Relaxed crystal structures

PrPt (Pnma), relaxed in r2SCAN:
{"group": "Pnma", "cell": {"a": 7.441, "b": 4.602, "c": 5.754}, "sites": [["Pr", "4c", 0.1828, 0.25, 0.1389], ["Pt", "4c", 0.0444, 0.25, 0.652]]}

PtGe (Pnma), relaxed in r2SCAN:
{"group": "Pnma", "cell": {"a": 5.777, "b": 3.712, "c": 6.125}, "sites": [["Pt", "4c", -0.003, 0.25, 0.1935], ["Ge", "4c", 0.1869, 0.25, 0.5871]]}

PtGa (P63/mmc), relaxed in r2SCAN:
{"group": "P6_3/mmc", "cell": {"a": 3.769, "c": 5.483}, "sites": [["Pt", "2a", 0, 0, 0], ["Ga", "2c", "1/3", "2/3", 0.25]]}

PtBi (P63/mmc), relaxed in r2SCAN-L:
{"group": "P6_3/mmc", "cell": {"a": 4.415, "c": 5.587}, "sites": [["Pt", "2a", 0, 0, 0], ["Bi", "2c", "1/3", "2/3", 0.25]]}

PtBi (P63/mmc), relaxed in r2SCAN:
{"group": "P6_3/mmc", "cell": {"a": 4.381, "c": 5.539}, "sites": [["Pt", "2a", 0, 0, 0], ["Bi", "2c", "1/3", "2/3", 0.25]]}

PtSb (P63/mmc), relaxed in r2SCAN-L:
{"group": "P6_3/mmc", "cell": {"a": 4.209, "c": 5.588}, "sites": [["Pt", "2a", 0, 0, 0], ["Sb", "2c", "1/3", "2/3", 0.25]]}

PtHg (P4/mmm), relaxed in r2SCAN-L:
{"group": "P4/mmm", "cell": {"a": 3.035, "c": 3.943}, "sites": [["Pt", "1a", 0, 0, 0], ["Hg", "1d", 0.5, 0.5, 0.5]]}

MgPt (P4/mmm), relaxed in r2SCAN-L:
{"group": "P4/mmm", "cell": {"a": 2.988, "c": 3.505}, "sites": [["Pt", "1a", 0, 0, 0], ["Mg", "1d", 0.5, 0.5, 0.5]]}

PtTl (P6/mmm), relaxed in r2SCAN-L:
{"group": "P6/mmm", "cell": {"a": 5.716, "c": 4.783}, "sites": [["Pt", "3f", 0.5, 0, 0], ["Tl", "1a", 0, 0, 0], ["Tl", "2d", "1/3", "2/3", 0.5]]}

PtGa (Pnma), relaxed in r2SCAN:
{"group": "Pnma", "cell": {"a": 5.498, "b": 3.763, "c": 6.456}, "sites": [["Pt", "4c", 0.0064, 0.25, 0.2303], ["Ga", "4c", 0.2196, 0.25, 0.5843]]}
